Relaxed structures: Fd-3m SrPd2(100) on Pm-3m SrMg(110)

5 cells of SrPd2(100) on 6 of SrMg(110), with [031] along [1-10]; the film is strained by +1.2% and −4.6% in the plane and +2.4% along its normal. The learned potential PET-MAD placed the film on the substrate, for up to three pairs of terminations. DFT then relaxed up to 6 Å on each side of the interface, with the rest of the substrate held and the rest of the film rigid, and the same atoms of each slab alone.

The interface (24 Mg, 60 Pd and 54 Sr atoms), relaxed in r2SCAN+rVV10:
138
Lattice="0 11.8202 0 -12.5372 0 0 0 0 35.84" pbc="T T F"
Sr -8.358 2.946 6.795
Sr -4.179 2.946 6.795
Sr 0 2.946 6.795
Sr -8.358 8.857 6.795
Sr -4.179 8.857 6.795
Sr 0 8.857 6.795
Mg -10.448 5.902 7
Mg -6.269 5.902 7
Mg -2.09 5.902 7
Mg -10.448 11.812 7
Mg -6.269 11.812 7
Mg -2.09 11.812 7
Mg -10.445 2.956 9.694
Mg -6.266 2.956 9.694
Mg -2.087 2.956 9.694
Mg -10.445 8.866 9.694
Mg -6.266 8.866 9.694
Mg -2.087 8.866 9.694
Sr -8.358 -0.001 9.801
Sr -4.179 -0.001 9.801
Sr 0.001 -0.001 9.801
Sr -8.358 5.909 9.801
Sr -4.179 5.909 9.801
Sr 0.001 5.909 9.801
Mg -2.097 0 12.577
Mg -2.088 5.914 12.617
Sr -12.504 3.021 12.668
Sr -8.385 2.98 12.679
Mg -6.226 5.828 12.708
Sr -8.359 8.817 12.664
Sr -4.241 8.818 12.683
Sr -4.176 2.849 12.776
Mg -10.475 5.969 12.782
Sr -0.027 8.962 12.756
Mg -6.533 0.003 13.021
Mg -10.254 11.799 12.988
Sr -0.119 0.417 15.525
Sr -4.155 11.46 15.54
Sr -4.149 5.717 15.582
Sr -8.254 5.871 15.556
Sr -12.525 6.189 15.639
Mg -6.474 2.847 15.749
Mg -10.271 8.92 15.737
Mg -10.307 3.083 15.781
Mg -6.625 8.906 15.804
Sr -8.498 0.056 16.499
Mg -1.132 9.429 17.535
Mg -3.476 2.503 17.55
Pd -8.502 3.046 17.721
Pd -8.509 8.884 17.751
Pd -10.941 1.731 17.894
Pd -5.895 4.175 17.889
Pd -11.217 7.831 17.919
Pd -6.122 10.224 17.948
Pd -1.071 0.629 18.116
Pd -1.212 6.75 18.107
Pd -3.374 5.185 18.18
Pd -3.535 11.267 18.189
Sr -0.583 3.734 18.571
Sr -4.013 8.169 18.618
Sr -8.633 5.973 18.907
Sr -10.999 10.689 18.945
Sr -6.105 1.257 18.985
Pd -9.123 1.255 19.879
Pd -10.367 3.616 19.904
Pd -6.773 8.312 19.928
Pd -7.997 10.681 19.894
Pd -2.905 1.291 20.012
Pd -4.228 3.547 20.043
Pd -5.513 5.922 19.976
Pd -11.652 6.009 19.956
Pd -0.394 8.383 20.027
Pd -1.664 10.66 20.019
Sr -12.337 1.292 20.948
Sr -2.286 5.961 20.932
Sr -7.326 3.621 20.973
Sr -9.828 8.334 20.986
Sr -4.792 10.637 20.981
Pd -7.312 0.638 21.93
Pd -12.32 4.191 21.916
Pd -9.816 5.371 21.943
Pd -4.82 7.731 21.928
Pd -9.828 11.307 21.925
Pd -4.809 1.802 21.99
Pd -2.292 3.024 21.976
Pd -7.34 6.569 21.95
Pd -2.308 8.91 21.972
Pd -12.324 10.129 21.984
Sr -9.822 2.421 22.913
Sr -4.806 4.795 22.933
Sr -12.334 7.137 22.933
Sr -7.321 9.515 22.918
Sr -2.292 0.059 22.951
Pd -11.699 0.062 23.943
Pd -5.441 0.053 23.941
Pd -6.684 2.426 23.943
Pd -0.426 2.417 23.941
Pd -7.949 4.781 23.941
Pd -1.669 4.79 23.943
Pd -2.934 7.145 23.941
Pd -9.191 7.154 23.943
Pd -10.456 9.509 23.941
Pd -4.177 9.518 23.943
Sr -8.574 0.054 24.927
Sr -3.559 2.418 24.927
Sr -11.082 4.782 24.927
Sr -6.067 7.146 24.927
Sr -1.052 9.51 24.927
Pd -1.035 0.637 25.973
Pd -11.093 1.84 25.975
Pd -8.557 3.001 25.973
Pd -6.078 4.204 25.975
Pd -3.542 5.365 25.973
Pd -1.063 6.568 25.975
Pd -11.065 7.729 25.973
Pd -8.585 8.932 25.975
Pd -6.05 10.093 25.973
Pd -3.571 11.296 25.975
Sr -6.066 1.235 26.812
Sr -1.051 3.599 26.812
Sr -8.574 5.963 26.812
Sr -3.559 8.327 26.812
Sr -11.081 10.691 26.812
Pd -9.22 1.189 27.905
Pd -2.903 1.284 27.917
Pd -10.426 3.648 27.917
Pd -4.205 3.553 27.905
Pd -11.727 5.917 27.905
Pd -5.411 6.012 27.917
Pd -6.712 8.281 27.905
Pd -0.396 8.376 27.917
Pd -1.697 10.645 27.905
Pd -7.918 10.74 27.917
Sr -12.331 1.236 29.055
Sr -7.316 3.6 29.055
Sr -2.301 5.964 29.055
Sr -9.823 8.328 29.055
Sr -4.809 10.692 29.055

The strained slab of Fd-3m SrPd2(100) alone (60 Pd and 30 Sr atoms), relaxed in r2SCAN+rVV10:
90
Lattice="0 11.8202 0 -12.5372 0 0 0 0 24" pbc="T T F"
Pd -1.052 0.638 6.544
Pd -11.081 1.838 6.545
Pd -8.574 3 6.543
Pd -6.067 4.202 6.546
Pd -3.559 5.364 6.543
Pd -1.052 6.567 6.546
Pd -11.081 7.729 6.543
Pd -8.574 8.931 6.545
Pd -6.066 10.093 6.544
Pd -3.559 11.295 6.546
Sr -6.072 1.236 6.826
Sr -1.052 3.602 6.824
Sr -8.581 5.963 6.819
Sr -3.564 8.329 6.823
Sr -11.087 10.692 6.822
Pd -9.203 1.212 8.428
Pd -2.928 1.263 8.43
Pd -10.45 3.627 8.429
Pd -4.188 3.577 8.429
Pd -11.711 5.941 8.428
Pd -5.435 5.992 8.429
Pd -6.696 8.304 8.428
Pd -0.42 8.356 8.429
Pd -7.943 10.719 8.429
Pd -1.68 10.669 8.428
Sr -12.335 1.238 9.278
Sr -7.321 3.604 9.278
Sr -2.306 5.967 9.278
Sr -9.827 8.33 9.278
Sr -4.812 10.694 9.278
Pd -7.304 0.661 10.36
Pd -4.827 1.816 10.36
Pd -2.289 3.025 10.361
Pd -12.349 4.18 10.36
Pd -9.811 5.389 10.361
Pd -7.334 6.545 10.36
Pd -4.796 7.754 10.36
Pd -2.319 8.908 10.36
Pd -12.318 10.117 10.361
Pd -9.842 11.272 10.36
Sr -2.304 0.056 11.293
Sr -9.827 2.42 11.293
Sr -4.812 4.785 11.293
Sr -12.334 7.147 11.293
Sr -7.319 9.512 11.293
Pd -11.701 0.061 12.342
Pd -5.443 0.052 12.34
Pd -6.686 2.425 12.342
Pd -0.428 2.416 12.34
Pd -7.951 4.78 12.34
Pd -1.671 4.789 12.342
Pd -2.936 7.144 12.34
Pd -9.194 7.154 12.342
Pd -10.458 9.508 12.34
Pd -4.179 9.518 12.342
Sr -8.576 0.053 13.326
Sr -3.561 2.417 13.326
Sr -11.084 4.781 13.326
Sr -6.069 7.145 13.326
Sr -1.054 9.509 13.326
Pd -1.037 0.636 14.371
Pd -11.095 1.84 14.374
Pd -8.559 3 14.371
Pd -6.08 4.204 14.374
Pd -3.544 5.364 14.371
Pd -1.065 6.568 14.374
Pd -11.067 7.728 14.371
Pd -8.588 8.932 14.374
Pd -6.052 10.092 14.371
Pd -3.573 11.296 14.374
Sr -6.068 1.234 15.211
Sr -1.053 3.598 15.211
Sr -8.576 5.962 15.211
Sr -3.561 8.326 15.211
Sr -11.083 10.69 15.211
Pd -9.222 1.188 16.304
Pd -2.905 1.284 16.316
Pd -10.428 3.648 16.316
Pd -4.207 3.552 16.304
Pd -11.729 5.917 16.304
Pd -5.413 6.012 16.316
Pd -6.714 8.28 16.304
Pd -0.398 8.376 16.316
Pd -1.699 10.645 16.304
Pd -7.92 10.74 16.316
Sr -12.333 1.235 17.453
Sr -7.318 3.599 17.453
Sr -2.303 5.963 17.453
Sr -9.826 8.327 17.453
Sr -4.811 10.691 17.453

The interface (24 Mg, 60 Pd and 54 Sr atoms), relaxed in r2SCAN+rVV10:
138
Lattice="0 11.8202 0 -12.5372 0 0 0 0 35.84" pbc="T T F"
Sr -8.358 2.946 6.744
Sr -4.179 2.946 6.744
Sr 0 2.946 6.744
Sr -8.358 8.857 6.744
Sr -4.179 8.857 6.744
Sr 0 8.857 6.744
Mg -10.448 5.902 6.95
Mg -6.269 5.902 6.95
Mg -2.09 5.902 6.95
Mg -10.448 11.812 6.95
Mg -6.269 11.812 6.95
Mg -2.09 11.812 6.95
Mg -10.445 2.956 9.643
Mg -6.266 2.956 9.643
Mg -2.087 2.956 9.643
Mg -10.445 8.866 9.643
Mg -6.266 8.866 9.643
Mg -2.087 8.866 9.643
Sr -8.358 -0.001 9.751
Sr -4.179 -0.001 9.751
Sr 0.001 -0.001 9.751
Sr -8.358 5.909 9.751
Sr -4.179 5.909 9.751
Sr 0.001 5.909 9.751
Sr -12.473 8.921 12.42
Sr -8.203 8.883 12.401
Sr -4.283 2.973 12.546
Mg -1.939 5.824 12.517
Sr -8.62 2.855 12.648
Sr -4.027 8.822 12.653
Mg -2.087 11.776 12.762
Mg -6.726 5.78 12.898
Mg -10.512 6 12.905
Mg -6.22 0.013 13.037
Mg -10.351 11.605 13.038
Sr -0.174 2.82 13.566
Sr -4.303 5.794 15.193
Mg -9.851 8.909 15.172
Mg -6.636 3.251 15.269
Mg -6.204 9.319 15.263
Sr -0.592 6.959 15.537
Sr -3.872 0.835 15.91
Sr -12.275 10.919 16.124
Sr -7.933 0.296 16.224
Sr -8.85 5.891 16.258
Mg -11.225 3.474 16.79
Mg -1.861 3.745 17.106
Pd -0.69 1.498 17.344
Pd -8.337 3.32 17.372
Mg -4.208 8.383 17.351
Pd -10.807 8.5 17.488
Pd -5.57 10.67 17.544
Pd -2.928 6.055 17.654
Sr -7.654 8.613 18.341
Sr -5.205 3.823 18.36
Sr -2.517 10.909 18.612
Sr -10.208 1.253 18.682
Sr -12.516 6.221 18.707
Pd -2.618 2.064 19.297
Pd -10.104 4.34 19.278
Pd -7.621 5.521 19.34
Pd -5.061 0.827 19.353
Pd -0.05 3.199 19.355
Pd -5.11 6.778 19.358
Pd -0.066 9.221 19.44
Pd -10.08 10.25 19.433
Pd -7.545 11.486 19.387
Pd -2.56 7.99 19.481
Sr -7.586 2.589 20.414
Sr -2.623 4.955 20.483
Sr -9.993 7.338 20.477
Sr -5.111 9.691 20.511
Sr -0.12 0.278 20.563
Pd -9.455 0.243 21.436
Pd -3.197 0.29 21.4
Pd -10.711 2.626 21.404
Pd -4.471 2.631 21.359
Pd -11.965 4.979 21.412
Pd -5.717 4.986 21.374
Pd -6.978 7.333 21.364
Pd -0.668 7.374 21.441
Pd -8.183 9.717 21.399
Pd -1.955 9.725 21.458
Sr -8.825 4.968 22.44
Sr -11.329 9.709 22.446
Sr -6.324 0.281 22.452
Sr -1.33 2.652 22.465
Sr -3.834 7.349 22.457
Pd -11.343 0.854 23.406
Pd -8.836 2.037 23.406
Pd -6.328 3.218 23.406
Pd -3.821 4.401 23.406
Pd -1.313 5.582 23.406
Pd -11.344 6.765 23.406
Pd -8.835 7.946 23.406
Pd -6.329 9.129 23.406
Pd -3.821 10.31 23.406
Pd -1.314 11.493 23.406
Sr -3.817 1.439 24.394
Sr -11.34 3.803 24.394
Sr -6.325 6.167 24.394
Sr -1.31 8.531 24.394
Sr -8.832 10.896 24.394
Pd -0.689 1.449 25.378
Pd -6.963 1.467 25.405
Pd -8.211 3.813 25.378
Pd -1.948 3.831 25.405
Pd -9.47 6.195 25.405
Pd -3.196 6.177 25.378
Pd -10.719 8.541 25.378
Pd -4.455 8.559 25.405
Pd -11.977 10.923 25.405
Pd -5.704 10.905 25.378
Sr -10.102 1.415 26.441
Sr -5.087 3.779 26.441
Sr -0.072 6.143 26.441
Sr -7.595 8.507 26.441
Sr -2.58 10.871 26.441
Pd -5.096 0.874 27.323
Pd -2.58 2.042 27.296
Pd -0.081 3.238 27.323
Pd -10.102 4.406 27.296
Pd -7.604 5.602 27.323
Pd -5.088 6.771 27.296
Pd -2.589 7.966 27.323
Pd -0.073 9.134 27.296
Pd -10.111 10.33 27.323
Pd -7.595 11.499 27.296
Sr -0.1 0.226 28.711
Sr -7.622 2.59 28.711
Sr -2.607 4.954 28.711
Sr -10.13 7.318 28.711
Sr -5.115 9.682 28.711
Pd -3.239 0.259 29.116
Pd -10.762 2.623 29.116
Pd -5.747 4.987 29.116
Pd -0.732 7.351 29.116
Pd -8.254 9.716 29.116

The strained slab of Fd-3m SrPd2(100) alone (60 Pd and 30 Sr atoms), relaxed in r2SCAN+rVV10:
90
Lattice="0 11.8202 0 -12.5372 0 0 0 0 25.6" pbc="T T F"
Pd -0.709 1.437 7.087
Pd -8.23 3.804 7.085
Pd -3.218 6.171 7.084
Pd -10.739 8.532 7.086
Pd -5.722 10.894 7.087
Sr -10.112 1.4 7.515
Sr -5.094 3.762 7.515
Sr -0.083 6.13 7.515
Sr -7.6 8.488 7.515
Sr -2.586 10.848 7.515
Pd -5.064 0.871 8.9
Pd -2.585 2.051 8.873
Pd -0.05 3.235 8.899
Pd -10.107 4.415 8.872
Pd -7.571 5.599 8.9
Pd -5.093 6.78 8.873
Pd -2.557 7.964 8.9
Pd -0.077 9.143 8.873
Pd -10.079 10.327 8.899
Pd -7.599 11.506 8.872
Sr -0.058 0.237 9.776
Sr -7.581 2.601 9.774
Sr -2.566 4.966 9.774
Sr -10.087 7.329 9.774
Sr -5.073 9.695 9.777
Pd -9.466 0.291 10.811
Pd -3.187 0.274 10.818
Pd -10.709 2.638 10.817
Pd -4.452 2.655 10.812
Pd -11.974 5.019 10.811
Pd -5.694 5.002 10.818
Pd -6.959 7.383 10.812
Pd -0.68 7.365 10.817
Pd -8.202 9.73 10.818
Pd -1.944 9.747 10.812
Sr -6.319 0.269 11.817
Sr -1.304 2.632 11.816
Sr -8.826 4.995 11.816
Sr -3.811 7.36 11.817
Sr -11.333 9.723 11.816
Pd -11.337 0.861 12.804
Pd -8.83 2.044 12.804
Pd -6.322 3.225 12.804
Pd -3.815 4.408 12.804
Pd -1.307 5.59 12.804
Pd -11.338 6.772 12.804
Pd -8.829 7.954 12.804
Pd -6.323 9.136 12.804
Pd -3.815 10.318 12.804
Pd -1.308 11.5 12.804
Sr -3.811 1.446 13.792
Sr -11.334 3.81 13.792
Sr -6.319 6.175 13.792
Sr -1.304 8.539 13.792
Sr -8.826 10.903 13.792
Pd -6.957 1.474 14.803
Pd -0.683 1.456 14.776
Pd -8.205 3.82 14.776
Pd -1.942 3.838 14.803
Pd -9.464 6.202 14.803
Pd -3.19 6.184 14.776
Pd -10.713 8.548 14.776
Pd -4.449 8.566 14.803
Pd -11.972 10.93 14.803
Pd -5.698 10.912 14.776
Sr -10.096 1.422 15.84
Sr -5.081 3.786 15.84
Sr -0.067 6.15 15.84
Sr -7.589 8.514 15.84
Sr -2.574 10.878 15.84
Pd -5.09 0.881 16.721
Pd -2.574 2.05 16.694
Pd -0.075 3.245 16.721
Pd -10.096 4.413 16.694
Pd -7.597 5.609 16.721
Pd -5.082 6.778 16.694
Pd -2.583 7.973 16.721
Pd -0.067 9.142 16.694
Pd -10.105 10.338 16.721
Pd -7.589 11.506 16.694
Sr -0.094 0.233 18.109
Sr -7.616 2.597 18.109
Sr -2.601 4.961 18.109
Sr -10.124 7.325 18.109
Sr -5.109 9.689 18.109
Pd -3.233 0.266 18.514
Pd -10.756 2.631 18.514
Pd -5.741 4.995 18.514
Pd -0.726 7.359 18.514
Pd -8.248 9.723 18.514

The interface (24 Mg, 60 Pd and 54 Sr atoms), relaxed in r2SCAN+rVV10:
138
Lattice="0 11.8202 0 -12.5372 0 0 0 0 35.84" pbc="T T F"
Sr -8.358 2.946 6.946
Sr -4.179 2.946 6.946
Sr 0 2.946 6.946
Sr -8.358 8.857 6.946
Sr -4.179 8.857 6.946
Sr 0 8.857 6.946
Mg -10.448 5.902 7.151
Mg -6.269 5.902 7.151
Mg -2.09 5.902 7.151
Mg -10.448 11.812 7.151
Mg -6.269 11.812 7.151
Mg -2.09 11.812 7.151
Mg -10.445 2.956 9.845
Mg -6.266 2.956 9.845
Mg -2.087 2.956 9.845
Mg -10.445 8.866 9.845
Mg -6.266 8.866 9.845
Mg -2.087 8.866 9.845
Sr -8.358 -0.001 9.952
Sr -4.179 -0.001 9.952
Sr 0.001 -0.001 9.952
Sr -8.358 5.909 9.952
Sr -4.179 5.909 9.952
Sr 0.001 5.909 9.952
Sr -8.36 8.856 12.354
Sr -0.106 8.773 12.799
Sr -4.074 8.939 12.793
Mg -2.054 0.086 12.934
Mg -2.148 5.821 12.945
Mg -6.377 6.093 12.925
Mg -10.309 11.628 12.89
Sr -12.461 2.891 13.061
Sr -4.251 3.009 13.095
Mg -10.335 5.997 13.08
Mg -6.372 11.716 13.082
Sr -8.357 2.946 13.161
Mg -10.005 8.667 15.04
Mg -6.719 9.03 15.028
Sr -12.233 11.246 15.645
Sr -4.462 6.548 15.749
Sr -0.101 5.897 15.875
Sr -4.065 11.747 15.899
Mg -2.063 2.881 16.212
Sr -8.186 5.927 16.215
Sr -8.503 11.757 16.216
Mg -5.279 2.881 16.813
Mg -11.418 2.953 16.826
Mg -2.032 8.847 16.863
Sr -10.759 8.018 18.206
Sr -5.969 9.621 18.214
Sr -8.346 2.922 18.292
Sr -0.947 0.557 18.436
Sr -3.179 5.199 18.42
Pd -3.377 2.25 18.799
Pd -0.768 3.524 18.818
Pd -5.896 1.052 18.856
Pd -10.802 4.762 18.868
Pd -5.79 6.827 19.058
Pd -3.348 8.187 19.053
Pd -0.814 9.414 19.116
Pd -10.892 10.784 19.095
Pd -8.313 5.944 19.189
Pd -8.38 11.69 19.188
Sr -10.879 1.781 20.213
Sr -5.798 4.018 20.212
Sr -0.703 6.491 20.161
Sr -3.458 11.118 20.153
Sr -8.354 8.808 20.35
Pd -6.426 11.171 21.045
Pd -7.705 1.708 21.076
Pd -1.471 1.736 21.056
Pd -8.978 4.098 21.08
Pd -2.679 4.054 21.061
Pd -10.265 6.448 21.053
Pd -3.905 6.435 21.116
Pd -5.239 8.748 21.077
Pd -11.448 8.865 21.099
Pd -0.241 11.18 21.142
Sr -4.567 1.691 22.163
Sr -12.118 4.103 22.162
Sr -7.061 6.403 22.186
Sr -2.079 8.807 22.164
Sr -9.621 11.217 22.192
Pd -12.125 1.149 23.088
Pd -9.6 2.328 23.082
Pd -7.085 3.471 23.082
Pd -4.563 4.653 23.083
Pd -2.06 5.838 23.076
Pd -12.104 7.048 23.077
Pd -9.6 8.207 23.099
Pd -7.087 9.407 23.092
Pd -4.586 10.566 23.072
Pd -2.095 11.781 23.078
Sr -7.089 0.534 24.1
Sr -2.074 2.898 24.1
Sr -9.597 5.262 24.1
Sr -4.582 7.626 24.1
Sr -12.104 9.99 24.1
Pd -10.223 0.547 25.082
Pd -3.957 0.521 25.087
Pd -11.479 2.885 25.087
Pd -5.208 2.911 25.082
Pd -6.464 5.249 25.087
Pd -0.193 5.275 25.082
Pd -7.715 7.639 25.082
Pd -1.449 7.613 25.087
Pd -8.972 9.977 25.087
Pd -2.7 10.003 25.082
Sr -0.825 0.533 26.155
Sr -8.348 2.897 26.155
Sr -3.333 5.261 26.155
Sr -10.855 7.625 26.155
Sr -5.84 9.989 26.155
Pd -5.824 1.144 27.002
Pd -3.339 2.294 27
Pd -0.809 3.509 27.002
Pd -10.861 4.658 27
Pd -8.332 5.872 27.002
Pd -5.846 7.022 27
Pd -3.317 8.237 27.002
Pd -0.832 9.386 27
Pd -10.839 10.601 27.002
Pd -8.354 11.75 27
Sr -10.857 1.715 28.547
Sr -5.842 4.079 28.547
Sr -0.827 6.443 28.547
Sr -8.349 8.807 28.547
Sr -3.334 11.171 28.547
Pd -7.728 1.717 28.897
Pd -1.446 1.72 28.892
Pd -8.969 4.084 28.892
Pd -2.713 4.081 28.897
Pd -10.236 6.445 28.897
Pd -3.954 6.448 28.892
Pd -11.476 8.812 28.892
Pd -5.221 8.809 28.897
Pd -6.461 11.176 28.892
Pd -0.206 11.173 28.897

The strained slab of Fd-3m SrPd2(100) alone (60 Pd and 30 Sr atoms), relaxed in r2SCAN+rVV10:
90
Lattice="0 11.8202 0 -12.5372 0 0 0 0 24" pbc="T T F"
Sr -0.817 0.531 6.575
Sr -8.34 2.895 6.575
Sr -3.325 5.259 6.575
Sr -10.847 7.623 6.575
Sr -5.832 9.987 6.575
Pd -5.82 1.157 7.696
Pd -3.335 2.265 7.697
Pd -0.805 3.521 7.696
Pd -10.857 4.629 7.697
Pd -8.327 5.885 7.696
Pd -5.842 6.993 7.697
Pd -3.312 8.249 7.696
Pd -0.827 9.357 7.697
Pd -10.835 10.613 7.696
Pd -8.35 11.721 7.697
Sr -10.846 1.711 8.745
Sr -5.831 4.075 8.745
Sr -0.816 6.439 8.745
Sr -8.339 8.803 8.745
Sr -3.324 11.167 8.745
Pd -7.726 1.707 9.619
Pd -1.427 1.715 9.619
Pd -8.95 4.079 9.619
Pd -2.711 4.071 9.619
Pd -10.233 6.435 9.619
Pd -3.935 6.443 9.619
Pd -11.457 8.807 9.619
Pd -5.218 8.799 9.619
Pd -6.442 11.171 9.619
Pd -0.204 11.163 9.619
Sr -4.577 1.711 10.705
Sr -12.1 4.075 10.705
Sr -7.085 6.439 10.705
Sr -2.07 8.803 10.705
Sr -9.592 11.167 10.705
Pd -12.102 1.112 11.628
Pd -9.59 2.31 11.628
Pd -7.087 3.476 11.628
Pd -4.575 4.674 11.628
Pd -2.072 5.84 11.628
Pd -12.097 7.038 11.628
Pd -9.594 8.204 11.628
Pd -7.082 9.402 11.628
Pd -4.579 10.568 11.628
Pd -2.068 11.767 11.628
Sr -7.084 0.528 12.644
Sr -2.069 2.892 12.644
Sr -9.591 5.256 12.644
Sr -4.577 7.62 12.644
Sr -12.099 9.984 12.644
Pd -10.217 0.541 13.625
Pd -3.951 0.515 13.63
Pd -11.474 2.879 13.63
Pd -5.202 2.905 13.625
Pd -6.459 5.243 13.63
Pd -0.188 5.269 13.625
Pd -7.71 7.633 13.625
Pd -1.444 7.607 13.63
Pd -8.966 9.971 13.63
Pd -2.695 9.997 13.625
Sr -0.82 0.527 14.698
Sr -8.342 2.891 14.698
Sr -3.327 5.255 14.698
Sr -10.85 7.619 14.698
Sr -5.835 9.983 14.698
Pd -5.819 1.139 15.545
Pd -3.334 2.288 15.544
Pd -0.804 3.503 15.545
Pd -10.856 4.652 15.544
Pd -8.326 5.867 15.545
Pd -5.841 7.016 15.544
Pd -3.312 8.231 15.545
Pd -0.826 9.38 15.544
Pd -10.834 10.595 15.545
Pd -8.348 11.744 15.544
Sr -10.851 1.709 17.09
Sr -5.837 4.073 17.09
Sr -0.822 6.437 17.09
Sr -8.344 8.801 17.09
Sr -3.329 11.165 17.09
Pd -7.723 1.711 17.441
Pd -1.441 1.714 17.436
Pd -8.963 4.078 17.436
Pd -2.708 4.075 17.441
Pd -10.23 6.439 17.441
Pd -3.948 6.442 17.436
Pd -11.471 8.806 17.436
Pd -5.216 8.803 17.441
Pd -6.456 11.17 17.436
Pd -0.201 11.167 17.441
